Relaxed structures from a DFT study of a Si dangling bond (backed by three C) near the interface of SiO2 on the polar faces of 4H-SiC

They can include metastable forms and reference structures, such as a clean host or a free molecule. Learned potentials proposed many of the starting structures, and made any amorphous part.

A reaction's end (C91H8O63Si120), relaxed in r2SCAN:
282
Lattice="11.0972 0 0 -0.4268 11.089 0 -0.8096 0.6209 25.9901" pbc="T T T"
C 4.06 4.632 0.498
C 4.931 1.632 0.642
C 3.17 7.621 0.62
C 7.961 1.037 0.728
C 0.972 5.298 0.72
C 6.158 6.859 0.693
C 8.276 9.023 0.694
C 10.851 0.108 0.755
C 1.886 2.378 0.751
C 10.014 3.048 0.777
C 7.033 3.886 0.769
C 9.183 6.063 0.807
C 0.183 8.285 0.795
C 5.303 9.812 0.775
C 2.317 10.556 0.75
Si 3.625 2.895 1.227
Si 2.754 5.85 1.163
Si 6.596 2.171 1.34
Si 5.738 5.126 1.285
Si 7.854 7.317 1.344
Si 4.878 8.081 1.325
Si 1.896 8.814 1.335
Si 7.033 10.317 1.262
Si 1.459 0.657 1.371
Si 0.606 3.575 1.375
Si 8.738 4.313 1.382
Si -0.225 6.581 1.427
Si 9.983 9.495 1.369
Si 4.033 11.039 1.354
Si 9.633 1.361 1.486
C 2.751 5.839 3.119
C 6.595 2.147 3.228
C 3.62 2.895 3.156
C 5.729 5.107 3.187
C 7.876 7.315 3.227
C 4.879 8.068 3.21
C 1.906 8.801 3.224
C 7.035 10.308 3.184
C 4.035 11.032 3.234
C 1.469 0.664 3.252
C 9.602 1.384 3.322
C 0.62 3.605 3.254
C 8.736 4.352 3.255
C -0.221 6.568 3.281
C 10.001 9.517 3.251
Si 3.185 1.175 3.849
Si 5.311 3.383 3.835
Si 2.341 4.122 3.814
Si 7.439 5.59 3.848
Si 4.449 6.337 3.816
Si 1.498 7.068 3.844
Si 6.593 8.567 3.829
Si 6.172 0.425 3.853
Si 0.211 1.892 3.912
Si 8.299 2.628 3.883
Si 10.446 4.84 3.884
Si 9.582 7.8 3.881
Si 3.607 9.302 3.857
Si 0.619 10.022 3.872
Si 8.727 10.747 3.891
C 6.172 0.414 5.747
C 5.315 3.377 5.738
C 2.344 4.121 5.727
C 7.444 5.592 5.74
C 4.455 6.339 5.722
C 1.495 7.069 5.741
C 6.592 8.562 5.731
C 3.185 1.169 5.753
C 0.202 1.894 5.788
C 8.299 2.628 5.764
C 10.444 4.845 5.764
C 9.586 7.803 5.765
C 3.609 9.3 5.754
C 0.623 10.026 5.768
C 8.726 10.751 5.773
Si 1.482 0.666 6.397
Si 9.58 1.392 6.383
Si 6.588 2.135 6.373
Si 3.614 2.889 6.381
Si 0.641 3.625 6.377
Si 8.73 4.357 6.369
Si 5.732 5.108 6.357
Si 2.764 5.839 6.377
Si -0.215 6.574 6.367
Si 7.866 7.324 6.36
Si 4.887 8.063 6.365
Si 1.909 8.793 6.383
Si 10.012 9.528 6.394
Si 7.017 10.274 6.392
Si 4.04 11.023 6.383
C 8.734 4.356 8.247
C 5.73 5.111 8.241
C -0.211 6.578 8.243
C 7.865 7.331 8.238
C 1.479 0.67 8.287
C 9.58 1.389 8.257
C 6.585 2.126 8.258
C 3.615 2.883 8.28
C 0.646 3.626 8.257
C 2.762 5.838 8.275
C 4.89 8.062 8.262
C 1.909 8.794 8.278
C 10.013 9.534 8.28
C 7.018 10.278 8.286
C 4.039 11.02 8.281
Si 6.996 3.858 8.839
Si 9.164 6.112 8.831
Si 7.877 0.917 8.917
Si 4.886 1.652 8.936
Si 1.912 2.4 8.924
Si 10.041 3.106 8.853
Si 4.038 4.605 8.918
Si 1.055 5.345 8.913
Si 6.168 6.829 8.891
Si 3.194 7.559 8.908
Si 0.195 8.296 8.896
Si 8.299 9.044 8.907
Si 5.312 9.782 8.919
Si 2.335 10.526 8.904
Si -0.662 11.264 8.909
C 10.053 3.095 10.715
C 6.988 3.85 10.691
C 9.165 6.119 10.678
C 7.88 0.923 10.829
C 1.91 2.406 10.833
C 4.042 4.607 10.82
C 1.054 5.34 10.821
C 6.168 6.831 10.792
C 3.201 7.554 10.818
C 0.183 8.285 10.792
C 8.301 9.045 10.805
C 5.315 9.781 10.827
C 2.327 10.514 10.792
C -0.668 11.272 10.805
C 4.884 1.651 10.867
Si 8.735 4.357 11.111
Si 1.468 0.676 11.416
Si 5.771 5.092 11.397
Si -0.25 6.55 11.427
Si 7.888 7.297 11.399
Si 1.886 8.748 11.36
Si 10.015 9.542 11.413
Si 7.026 10.28 11.448
Si 9.588 1.428 11.461
Si 6.61 2.168 11.457
Si 3.605 2.903 11.502
Si 0.606 3.623 11.461
Si 2.76 5.836 11.476
Si 4.905 8.06 11.473
Si 4.036 11.001 11.475
C 8.744 4.346 12.835
H 2.265 9.879 12.755
C 1.469 0.688 13.286
C 5.819 5.084 13.279
C -0.27 6.543 13.315
C 7.907 7.274 13.297
C 1.938 8.954 13.283
C 10.014 9.556 13.289
C 7.023 10.283 13.337
C 9.587 1.458 13.443
C 6.628 2.187 13.392
C 0.568 3.636 13.412
C 2.788 5.865 13.354
C 4.928 8.053 13.423
C 4.039 10.993 13.415
C 3.588 2.923 13.465
Si 7.639 5.442 13.811
Si 8.362 2.889 13.895
Si 10.202 4.808 13.861
Si 4.545 6.292 13.932
Si 9.606 7.806 13.877
Si 8.725 10.784 13.947
Si 6.184 0.445 13.973
Si 3.168 1.159 13.982
Si 0.227 1.896 14.007
Si 5.351 3.419 13.974
Si 2.255 4.207 14.038
Si 6.672 8.526 13.976
Si 0.572 10.075 13.953
Si 3.629 9.228 14.109
Si 1.413 7.038 14.178
C 8.725 4.413 15.161
O 9.521 7.95 15.506
O 6.059 0.442 15.589
O 2.959 1.036 15.613
O 5.5 3.63 15.608
O 4.785 6.17 15.564
O 6.978 8.574 15.612
O 0.647 10.241 15.587
O 8.727 10.528 15.579
O 0.435 1.691 15.672
O 1.999 4.468 15.661
O 3.373 8.997 15.709
H 8.705 4.455 16.247
Si 8.476 9.017 16.151
Si 1.531 0.58 16.255
Si 5.173 4.921 16.534
H 10.391 1.778 17.104
Si 2.38 5.14 17.098
O 2.406 6.755 17.1
Si 3.05 8.242 17.133
Si 6.207 0.743 17.156
O 7.433 1.778 17.33
O 3.865 4.585 17.423
O 6.266 5.285 17.664
O 8.737 8.976 17.72
O 4.87 1.453 17.752
O 4.505 8.154 17.831
O 1.655 0.446 17.854
O 6.047 10.392 17.865
O 10.003 1.536 17.957
O 2.065 9.118 18.076
O 1.482 4.575 18.322
Si 8.592 2.157 18.392
O 8.709 3.779 18.522
Si 5.554 9.056 18.65
O 8.939 6.49 18.706
Si 8.377 7.995 18.95
Si 1.467 10.339 18.956
O 6.764 8.064 19.055
Si 4.547 2.217 19.151
O 2.985 2.606 19.285
Si 5.873 5.041 19.26
O 5.484 3.483 19.414
Si 8.692 5.084 19.487
Si 1.871 3.707 19.65
H 4.819 5.932 19.735
O 0.047 10.037 19.655
O 8.15 1.453 19.783
O 4.845 9.556 20
O 7.218 5.235 20.143
O 0.519 3 20.199
O 2.494 10.67 20.186
O 4.96 1.165 20.299
O 9.034 8.597 20.286
O 9.795 4.877 20.644
Si 4.049 10.768 20.684
Si 10.079 9.703 20.824
O 2.424 4.662 20.871
Si 8.66 1.175 21.285
Si -0.524 3.61 21.295
O 9.243 10.995 21.325
O 9.512 2.486 21.731
O 1.049 6.71 21.749
O -0.235 9.036 22.077
O 7.342 0.941 22.217
Si 1.647 5.258 22.17
O 4.51 10.674 22.235
O 0.405 4.23 22.495
Si 0.191 7.645 22.755
Si 5.618 11.526 23.073
O 9.964 6.8 23.198
O 2.531 5.521 23.502
O 5.222 1.574 23.841
O 1.139 7.92 24.046
O 8.834 4.46 24.094
O 4.098 3.7 24.217
O 9.77 2.032 24.313
O 5.082 5.986 24.306
O 3.936 8.178 24.263
O 6.678 8.244 24.272
O 2.39 10.115 24.33
O 8.708 10.374 24.327
O 6.159 10.651 24.307
O 0 11.232 24.327
O 2.619 1.582 24.362
Si 9.591 5.878 24.465
Si 3.676 5.178 24.6
Si 4.07 2.206 24.75
Si 5.322 7.51 24.814
Si 2.442 8.559 24.761
Si 7.316 9.668 24.831
Si 1.499 11.316 24.898
Si 9.633 11.624 24.881
Si 8.8 3.121 25.039
O 7.449 2.138 25.32
O -0.092 5.663 25.279
O 8.55 6.764 25.348
H 0.995 3.011 25.646
H 6.255 4.494 25.664
H -0.646 8.859 25.689
H 4.461 10.444 25.673

A reaction's end (C91H8O63Si120), relaxed in HSE06:
282
Lattice="11.0972 0 0 -0.4268 11.089 0 -0.8096 0.6209 25.9901" pbc="T T T"
C 4.053 4.635 0.511
C 3.161 7.625 0.634
C 7.958 1.048 0.741
C 4.927 1.635 0.659
C 0.964 5.3 0.73
C 6.149 6.864 0.711
C 8.268 9.031 0.712
C 10.844 0.115 0.776
C 1.881 2.382 0.771
C 10.009 3.052 0.8
C 7.027 3.891 0.786
C 9.179 6.068 0.813
C 0.177 8.291 0.813
C 5.298 9.818 0.792
C 2.311 10.561 0.77
Si 3.621 2.899 1.244
Si 2.746 5.852 1.179
Si 5.731 5.13 1.301
Si 4.869 8.087 1.34
Si 7.028 10.328 1.281
Si 1.453 0.663 1.392
Si 6.591 2.177 1.36
Si 0.602 3.58 1.396
Si 8.732 4.32 1.399
Si -0.231 6.585 1.444
Si 7.848 7.322 1.357
Si 1.889 8.819 1.353
Si 9.976 9.501 1.387
Si 4.028 11.044 1.372
Si 9.627 1.366 1.509
C 2.747 5.844 3.128
C 6.59 2.152 3.243
C 3.616 2.899 3.168
C 5.723 5.112 3.199
C 7.871 7.32 3.237
C 4.873 8.073 3.221
C 1.901 8.806 3.237
C 7.03 10.314 3.196
C 4.03 11.037 3.248
C 1.464 0.669 3.268
C 9.598 1.389 3.34
C 0.615 3.61 3.27
C 8.731 4.358 3.268
C -0.225 6.572 3.295
C 9.995 9.522 3.265
Si 5.306 3.388 3.847
Si 2.338 4.127 3.826
Si 4.444 6.342 3.826
Si 6.587 8.573 3.838
Si 6.167 0.43 3.866
Si 3.181 1.18 3.862
Si 0.207 1.896 3.926
Si 8.294 2.634 3.895
Si 10.441 4.845 3.896
Si 7.433 5.596 3.857
Si 1.494 7.073 3.855
Si 9.578 7.805 3.892
Si 3.603 9.308 3.869
Si 0.615 10.027 3.885
Si 8.722 10.751 3.904
C 5.31 3.382 5.744
C 2.342 4.127 5.734
C 7.439 5.597 5.746
C 4.451 6.345 5.727
C 1.492 7.074 5.747
C 6.587 8.567 5.735
C 6.167 0.418 5.755
C 3.182 1.174 5.761
C 0.199 1.898 5.797
C 8.294 2.633 5.772
C 10.441 4.85 5.771
C 9.582 7.808 5.771
C 3.605 9.305 5.76
C 0.619 10.03 5.776
C 8.721 10.755 5.78
Si 1.48 0.669 6.404
Si 9.576 1.396 6.386
Si 6.583 2.139 6.378
Si 3.611 2.894 6.387
Si 0.639 3.63 6.381
Si 8.725 4.362 6.373
Si 5.727 5.113 6.36
Si 2.761 5.845 6.383
Si -0.218 6.58 6.37
Si 7.862 7.329 6.361
Si 4.882 8.068 6.37
Si 1.906 8.799 6.389
Si 10.008 9.533 6.399
Si 7.013 10.279 6.396
Si 4.035 11.028 6.391
C 8.73 4.36 8.247
C 5.725 5.115 8.241
C -0.212 6.585 8.243
C 7.861 7.336 8.234
C 1.479 0.673 8.291
C 9.576 1.393 8.255
C 6.58 2.129 8.258
C 3.613 2.888 8.283
C 0.645 3.631 8.255
C 2.76 5.845 8.277
C 4.886 8.067 8.263
C 1.907 8.8 8.277
C 10.011 9.538 8.28
C 7.013 10.283 8.285
C 4.035 11.024 8.285
Si 10.04 3.108 8.846
Si 6.991 3.861 8.833
Si 9.162 6.118 8.821
Si 7.874 0.921 8.914
Si 4.882 1.655 8.939
Si 1.91 2.404 8.923
Si 4.033 4.611 8.916
Si 1.053 5.35 8.908
Si 6.163 6.834 8.886
Si 3.188 7.569 8.915
Si 0.198 8.304 8.899
Si 8.296 9.049 8.901
Si 5.308 9.787 8.92
Si 2.332 10.525 8.914
Si -0.664 11.269 8.906
C 10.054 3.096 10.703
C 6.983 3.851 10.681
C 9.163 6.124 10.666
C 7.879 0.926 10.821
C 1.909 2.413 10.825
C 4.039 4.611 10.82
C 1.053 5.346 10.813
C 6.166 6.833 10.78
C 3.193 7.571 10.818
C 0.195 8.299 10.787
C 8.296 9.048 10.792
C 5.31 9.787 10.822
C 2.33 10.527 10.799
C -0.667 11.278 10.794
C 4.881 1.653 10.865
Si 8.733 4.357 11.086
Si 1.474 0.678 11.404
Si 6.607 2.167 11.448
Si 5.772 5.095 11.384
Si 2.765 5.847 11.449
Si -0.256 6.564 11.391
Si 7.883 7.302 11.382
Si 1.897 8.803 11.417
Si 10.015 9.546 11.391
Si 7.021 10.283 11.435
Si 9.589 1.429 11.451
Si 3.601 2.903 11.5
Si 0.605 3.626 11.451
Si 4.902 8.063 11.46
Si 4.023 11.001 11.479
C 8.74 4.34 12.808
C 1.48 0.68 13.255
C 5.819 5.083 13.263
C -0.283 6.534 13.289
C 7.902 7.27 13.274
C 1.878 8.801 13.291
C 10.018 9.56 13.258
C 7.023 10.282 13.322
C 9.586 1.456 13.421
C 6.624 2.181 13.377
C 0.566 3.633 13.395
C 2.786 5.862 13.352
C 4.921 8.057 13.399
C 4.023 10.983 13.402
C 3.583 2.922 13.462
Si 10.195 4.794 13.835
Si 7.641 5.437 13.785
Si 9.598 7.816 13.835
Si 8.362 2.883 13.87
Si 4.558 6.3 13.914
Si 1.422 7.074 13.887
Si 0.616 10.054 13.883
Si 8.733 10.779 13.924
Si 6.175 0.432 13.96
Si 3.159 1.145 13.968
Si 0.23 1.881 13.987
Si 5.351 3.416 13.956
Si 2.247 4.198 14.032
Si 6.666 8.528 13.951
Si 3.557 9.218 14.027
C 8.723 4.409 15.123
H 1.26 7.142 15.334
O 4.798 6.165 15.544
O 9.541 7.939 15.466
O 0.654 10.228 15.527
O 6.08 0.448 15.578
O 2.953 1.01 15.597
O 0.453 1.692 15.622
O 5.518 3.632 15.587
O 1.999 4.492 15.648
O 6.992 8.556 15.581
O 3.332 8.94 15.645
O 8.733 10.507 15.552
Si 8.489 8.999 16.112
Si 1.5 0.569 16.208
H 8.711 4.443 16.208
Si 5.19 4.918 16.511
Si 6.26 0.739 17.138
Si 2.405 5.145 17.078
O 2.436 6.758 17.083
Si 3.07 8.253 17.102
O 7.545 1.703 17.311
O 3.883 4.584 17.4
O 6.276 5.272 17.649
O 4.952 1.493 17.742
O 8.748 8.936 17.681
O 1.622 0.426 17.821
O 4.518 8.189 17.803
O 6.067 10.393 17.859
O 2.068 9.111 18.042
O 10.037 1.492 18.056
O 1.514 4.596 18.315
Si 8.615 2.134 18.431
H -0.288 1.823 18.519
O 8.737 3.756 18.518
Si 5.574 9.062 18.639
O 8.95 6.466 18.691
Si 8.387 7.973 18.918
Si 1.472 10.328 18.923
O 6.776 8.059 19.035
Si 4.572 2.226 19.137
Si 5.883 5.05 19.245
O 3.004 2.611 19.255
O 5.476 3.504 19.434
Si 8.702 5.065 19.476
Si 1.908 3.723 19.631
H 4.843 5.959 19.716
O 0.067 10.035 19.658
O 8.067 1.502 19.825
O 4.871 9.559 19.993
O 0.535 3 20.139
O 7.231 5.227 20.125
O 2.514 10.66 20.14
O 9.056 8.572 20.245
O 4.955 1.166 20.282
O 9.798 4.843 20.637
Si 4.059 10.768 20.663
Si 10.079 9.682 20.802
O 2.44 4.659 20.865
Si 8.644 1.16 21.287
Si -0.502 3.585 21.272
O 9.21 10.965 21.271
O 9.568 2.434 21.708
O 1.047 6.689 21.76
O -0.252 9.01 22.063
O 7.35 0.939 22.248
Si 1.66 5.243 22.169
O 4.513 10.686 22.217
O 0.434 4.19 22.462
Si 0.191 7.633 22.76
Si 5.611 11.525 23.08
O 9.973 6.785 23.22
O 2.533 5.494 23.505
O 5.21 1.565 23.852
O 1.146 7.923 24.038
O 8.832 4.46 24.124
O 4.112 3.7 24.241
O 9.751 2.033 24.332
O 5.068 5.997 24.323
O 3.929 8.188 24.284
O 6.672 8.246 24.302
O 2.373 10.121 24.349
O 6.147 10.643 24.309
O 2.615 1.587 24.385
O 8.698 10.384 24.354
O -0.01 11.249 24.351
Si 9.588 5.877 24.492
Si 3.675 5.175 24.616
Si 4.068 2.206 24.768
Si 5.311 7.517 24.835
Si 2.434 8.566 24.776
Si 7.306 9.674 24.851
Si 1.49 11.325 24.921
Si 9.623 11.631 24.906
Si 8.793 3.122 25.068
O -0.1 5.67 25.308
O 7.443 2.143 25.355
O 8.55 6.762 25.371
H 0.99 3.011 25.667
H 6.248 4.5 25.683
H -0.652 8.867 25.709
H 4.458 10.451 25.69

A reaction's end (C91H8O63Si120), relaxed in HSE06:
282
Lattice="11.0972 0 0 -0.4268 11.089 0 -0.8096 0.6209 25.9901" pbc="T T T"
C 4.066 4.637 0.499
C 3.175 7.629 0.627
C 7.974 1.05 0.741
C 4.943 1.637 0.659
C 0.98 5.303 0.73
C 6.164 6.865 0.706
C 8.28 9.035 0.707
C 10.859 0.118 0.774
C 1.896 2.385 0.771
C 10.024 3.055 0.799
C 7.043 3.893 0.785
C 9.195 6.071 0.813
C 0.192 8.294 0.812
C 5.315 9.821 0.792
C 2.327 10.565 0.771
Si 3.637 2.903 1.241
Si 2.763 5.856 1.175
Si 5.745 5.132 1.294
Si 4.886 8.089 1.336
Si 7.044 10.33 1.283
Si 1.468 0.666 1.39
Si 6.608 2.179 1.36
Si 0.617 3.583 1.396
Si 8.748 4.323 1.399
Si -0.215 6.588 1.444
Si 7.863 7.324 1.354
Si 1.905 8.822 1.351
Si 9.99 9.504 1.384
Si 4.045 11.047 1.372
Si 9.643 1.369 1.509
C 2.768 5.848 3.128
C 6.611 2.156 3.244
C 3.637 2.904 3.167
C 5.743 5.115 3.196
C 7.891 7.323 3.236
C 4.894 8.076 3.22
C 1.921 8.809 3.236
C 7.05 10.318 3.2
C 4.052 11.041 3.248
C 1.483 0.673 3.267
C 9.617 1.394 3.341
C 0.633 3.614 3.27
C 8.751 4.362 3.27
C -0.206 6.576 3.296
C 10.013 9.526 3.264
Si 5.328 3.393 3.847
Si 2.357 4.131 3.824
Si 4.467 6.344 3.826
Si 6.61 8.576 3.84
Si 6.189 0.436 3.869
Si 3.201 1.183 3.858
Si 0.226 1.901 3.927
Si 8.315 2.64 3.899
Si 10.46 4.849 3.899
Si 7.454 5.599 3.859
Si 1.513 7.076 3.853
Si 9.597 7.809 3.892
Si 3.624 9.311 3.866
Si 0.634 10.03 3.882
Si 8.742 10.757 3.906
C 5.336 3.388 5.745
C 2.362 4.131 5.733
C 4.479 6.346 5.73
C 1.514 7.078 5.748
C 6.615 8.571 5.74
C 6.194 0.427 5.761
C 3.205 1.177 5.756
C 0.221 1.904 5.798
C 8.319 2.642 5.778
C 10.463 4.856 5.776
C 7.465 5.602 5.751
C 9.605 7.814 5.774
C 3.631 9.308 5.757
C 0.641 10.034 5.773
C 8.746 10.765 5.785
Si 1.502 0.672 6.399
Si 9.601 1.406 6.396
Si 6.611 2.15 6.389
Si 3.635 2.898 6.378
Si 0.658 3.634 6.385
Si 8.75 4.37 6.385
Si 5.757 5.114 6.37
Si 2.786 5.849 6.376
Si -0.198 6.585 6.375
Si 7.89 7.332 6.372
Si 4.91 8.072 6.369
Si 1.931 8.804 6.382
Si 10.031 9.54 6.401
Si 7.039 10.285 6.401
Si 4.06 11.032 6.386
C 1.502 0.674 8.284
C 9.603 1.408 8.267
C 6.614 2.145 8.273
C 3.64 2.892 8.267
C 0.664 3.635 8.263
C 8.761 4.37 8.262
C 5.764 5.115 8.256
C 2.789 5.85 8.27
C -0.19 6.592 8.255
C 7.895 7.335 8.251
C 4.918 8.072 8.262
C 1.936 8.806 8.27
C 10.034 9.548 8.283
C 7.044 10.289 8.289
C 4.062 11.029 8.277
Si 7.903 0.928 8.927
Si 4.911 1.662 8.927
Si 1.94 2.405 8.907
Si 10.055 3.124 8.88
Si 7.042 3.872 8.878
Si 4.064 4.611 8.9
Si 1.083 5.355 8.896
Si 9.188 6.113 8.857
Si 6.196 6.839 8.896
Si 3.221 7.576 8.899
Si 0.225 8.318 8.888
Si 8.322 9.051 8.913
Si 5.339 9.795 8.917
Si 2.36 10.533 8.902
Si -0.643 11.281 8.913
C 10.074 3.116 10.748
C 7.052 3.868 10.745
C 9.199 6.12 10.723
C 7.907 0.932 10.828
C 4.908 1.659 10.835
C 1.946 2.407 10.793
C 4.073 4.605 10.797
C 1.092 5.355 10.8
C 6.199 6.84 10.787
C 3.228 7.581 10.808
C 0.229 8.322 10.774
C 8.323 9.045 10.807
C 5.341 9.798 10.815
C 2.359 10.537 10.793
C -0.649 11.291 10.802
Si 8.791 4.371 11.267
Si 1.495 0.687 11.397
Si 0.657 3.615 11.428
Si 5.797 5.102 11.393
Si 2.814 5.842 11.395
Si -0.206 6.592 11.359
Si 7.909 7.299 11.431
Si 1.933 8.82 11.378
Si 10.035 9.561 11.397
Si 7.053 10.292 11.444
Si 9.603 1.443 11.493
Si 6.625 2.165 11.457
Si 3.633 2.894 11.478
Si 4.943 8.078 11.455
Si 4.057 11.017 11.463
C 8.868 4.389 13.033
C 1.5 0.683 13.245
C 5.809 5.1 13.234
C 6.613 2.161 13.343
C 0.67 3.615 13.322
C 2.84 5.862 13.345
C -0.181 6.597 13.289
C 7.928 7.254 13.322
C 1.925 8.82 13.312
C 10.04 9.563 13.263
C 7.05 10.29 13.327
C 3.628 2.912 13.409
C 4.955 8.084 13.387
C 4.042 10.995 13.375
C 9.589 1.474 13.461
Si 1.524 7.085 13.594
Si 6.19 0.444 13.935
Si 3.185 1.159 13.949
Si 10.447 4.836 13.875
Si 7.587 5.376 13.938
Si 4.619 6.328 13.896
Si 9.62 7.827 13.857
Si 0.623 10.075 13.881
Si 8.755 10.797 13.941
Si 0.246 1.895 13.977
Si 8.274 2.901 13.999
Si 5.384 3.435 13.981
Si 2.318 4.153 13.99
Si 6.708 8.537 13.958
Si 3.622 9.261 14.016
C 7.874 4.154 15.279
H -0.611 4.924 15.341
O 4.851 6.247 15.522
O 9.587 7.956 15.487
O 0.678 10.239 15.519
O 6.064 0.463 15.55
O 2.975 1.018 15.579
O 0.486 1.713 15.613
O 5.144 3.642 15.608
O 2.063 4.44 15.599
O 7.013 8.567 15.59
O 3.363 9.049 15.633
O 8.761 10.506 15.565
Si 8.508 9.001 16.127
Si 1.524 0.587 16.199
H 7.547 4.046 16.295
Si 5.118 4.983 16.513
O 2.234 6.854 16.693
Si 2.318 5.241 16.981
Si 2.991 8.28 17.019
Si 6.205 0.71 17.12
O 7.502 1.642 17.335
O 3.806 4.877 17.459
O 4.904 1.475 17.721
O 6.222 5.26 17.66
O 8.722 8.933 17.7
O 4.393 8.109 17.803
O 5.95 10.332 17.793
O 1.195 11.507 17.81
O 10.011 1.488 18.047
O 1.989 9.08 18.005
O 1.434 4.727 18.242
Si 8.581 2.112 18.428
H -0.321 1.876 18.477
O 8.689 3.731 18.537
Si 5.475 9.014 18.599
O 8.884 6.46 18.699
Si 8.318 7.963 18.92
Si 1.414 10.301 18.904
O 6.701 8.039 18.994
Si 4.488 2.233 19.09
O 2.929 2.681 19.108
Si 5.822 5.044 19.252
O 5.396 3.499 19.412
Si 1.857 3.805 19.529
Si 8.644 5.051 19.473
O -0.003 10.006 19.615
O 8.044 1.471 19.824
H 4.81 5.963 19.758
O 0.494 3.07 20.048
O 4.8 9.554 19.951
O 7.175 5.198 20.13
O 2.442 10.606 20.141
O 4.809 1.18 20.26
O 8.97 8.571 20.257
O 9.743 4.858 20.64
Si 3.994 10.758 20.641
O 2.42 4.692 20.787
Si 10.031 9.662 20.787
Si -0.521 3.604 21.228
Si 8.639 1.156 21.281
O 9.196 10.956 21.282
O 9.581 2.427 21.676
O 1.055 6.697 21.742
O -0.27 8.995 22.033
Si 1.667 5.244 22.123
O 7.343 0.951 22.246
O 4.51 10.688 22.18
O 0.443 4.189 22.409
Si 0.198 7.634 22.744
Si 5.604 11.515 23.061
O 9.99 6.781 23.218
O 2.553 5.469 23.459
O 5.205 1.543 23.851
O 1.163 7.935 24.017
O 8.849 4.461 24.123
O 4.139 3.698 24.239
O 9.765 2.035 24.326
O 5.075 6 24.311
O 3.943 8.194 24.278
O 6.69 8.238 24.301
O 2.39 10.13 24.348
O 6.146 10.624 24.283
O 2.617 1.598 24.39
O 8.704 10.39 24.351
O 0.002 11.243 24.352
Si 9.607 5.876 24.491
Si 3.683 5.172 24.594
Si 4.078 2.204 24.767
Si 5.323 7.517 24.829
Si 2.447 8.573 24.766
Si 7.313 9.675 24.842
Si 1.501 11.329 24.921
Si 9.634 11.633 24.902
Si 8.808 3.122 25.066
O -0.08 5.673 25.307
O 7.459 2.141 25.355
O 8.571 6.763 25.372
H 1.005 3.015 25.668
H 6.266 4.5 25.681
H -0.636 8.869 25.708
H 4.479 10.456 25.69
